Relaxed point defects in AuHg (P63/mmc)

Each is one defect in a periodic cell, named by the atoms that it adds and removes. Nearby atoms may have rearranged, and its site needn't be the most stable one. Unless it was free, the lattice is the bulk crystal's, which may come from another functional.

One Au vacancy (Au23Hg24), relaxed in r2SCAN:
47
Lattice="8.8152 0 -5.4584 -4.4076 7.6342 -5.4584 4.4076 7.6342 5.4584" pbc="T T T"
Au 4.408 7.634 -8.188
Hg 4.428 5.092 -6.818
Hg 2.196 8.888 -6.818
Hg 6.599 8.923 -6.818
Au 2.204 3.817 -5.458
Au 6.624 3.771 -5.463
Au -0.046 7.647 -5.463
Au 6.645 11.485 -5.463
Au 4.408 7.634 -5.434
Hg 8.806 2.375 -4.181
Hg -2.347 6.455 -4.181
Hg 6.763 14.073 -4.181
Hg 4.398 2.54 -4.077
Hg 6.62 6.333 -4.098
Hg 2.174 6.368 -4.098
Hg 0.001 10.19 -4.077
Hg 4.428 10.201 -4.098
Hg 8.824 10.173 -4.077
Au 4.408 0 -2.729
Au -2.204 3.817 -2.729
Au 2.19 3.794 -2.724
Au 6.624 3.794 -2.734
Au -0.027 7.635 -2.734
Au 4.408 7.634 -2.729
Au 8.842 7.634 -2.724
Au 2.191 11.475 -2.724
Au 6.625 11.474 -2.734
Hg -0.009 5.096 -1.381
Hg 4.387 5.067 -1.36
Hg 8.814 5.079 -1.381
Hg 2.195 8.935 -1.36
Hg 6.641 8.9 -1.36
Hg 4.417 12.728 -1.381
Hg 2.052 1.195 -1.278
Hg 11.162 8.814 -1.278
Hg 0.009 12.894 -1.278
Au 2.17 3.784 0.004
Au 6.611 3.817 0
Au 0 7.634 0
Au 4.408 7.634 -0.024
Au 8.861 7.622 0.004
Au 2.192 11.497 0.004
Hg 2.216 6.346 1.359
Hg 6.619 6.381 1.359
Hg 4.387 10.176 1.359
Au 2.204 3.817 2.729
Au 4.408 7.634 2.73

One Hg vacancy (Au24Hg23), relaxed in r2SCAN:
47
Lattice="8.8152 0 -5.4584 -4.4076 7.6342 -5.4584 4.4076 7.6342 5.4584" pbc="T T T"
Au 4.406 7.647 -10.899
Au 4.41 7.647 -8.205
Hg 2.237 8.908 -6.883
Hg 6.594 8.934 -6.883
Hg 4.398 5.084 -6.823
Au 0.029 7.636 -5.461
Au 4.427 7.637 -5.468
Au 8.799 7.659 -5.461
Au 2.197 11.433 -5.468
Au 6.599 11.467 -5.468
Au 6.623 3.813 -5.441
Hg 4.432 2.542 -4.086
Hg 2.226 6.349 -4.094
Hg 6.626 6.343 -4.101
Hg -2.213 6.384 -4.086
Hg -0.024 10.176 -4.101
Hg 4.408 10.179 -4.096
Hg 8.815 10.205 -4.094
Hg 6.621 14.018 -4.101
Au -2.191 3.832 -2.72
Au 2.211 3.799 -2.72
Au 6.621 3.809 -2.747
Au 0.013 7.608 -2.726
Au 4.426 7.632 -2.733
Au 8.832 7.659 -2.726
Au 2.192 11.436 -2.733
Au 6.604 11.469 -2.733
Hg 4.408 5.1 -1.365
Hg 8.8 5.061 -1.425
Hg 2.202 8.905 -1.365
Hg 6.614 8.905 -1.365
Hg 0.009 12.718 -1.365
Hg 4.408 12.726 -1.365
Hg 2.171 1.273 -1.305
Hg 0.016 5.061 -1.305
Hg 11.036 8.934 -1.305
Au 2.194 3.809 0.018
Au 4.389 7.632 0.004
Au 8.802 7.608 -0.003
Au 6.623 11.436 0.004
Au 2.211 11.469 0.004
Hg 2.189 6.343 1.372
Hg 6.589 6.349 1.365
Hg 4.408 10.179 1.367
Au 2.192 3.813 2.712
Au 4.388 7.637 2.739
Au 8.786 7.636 2.732
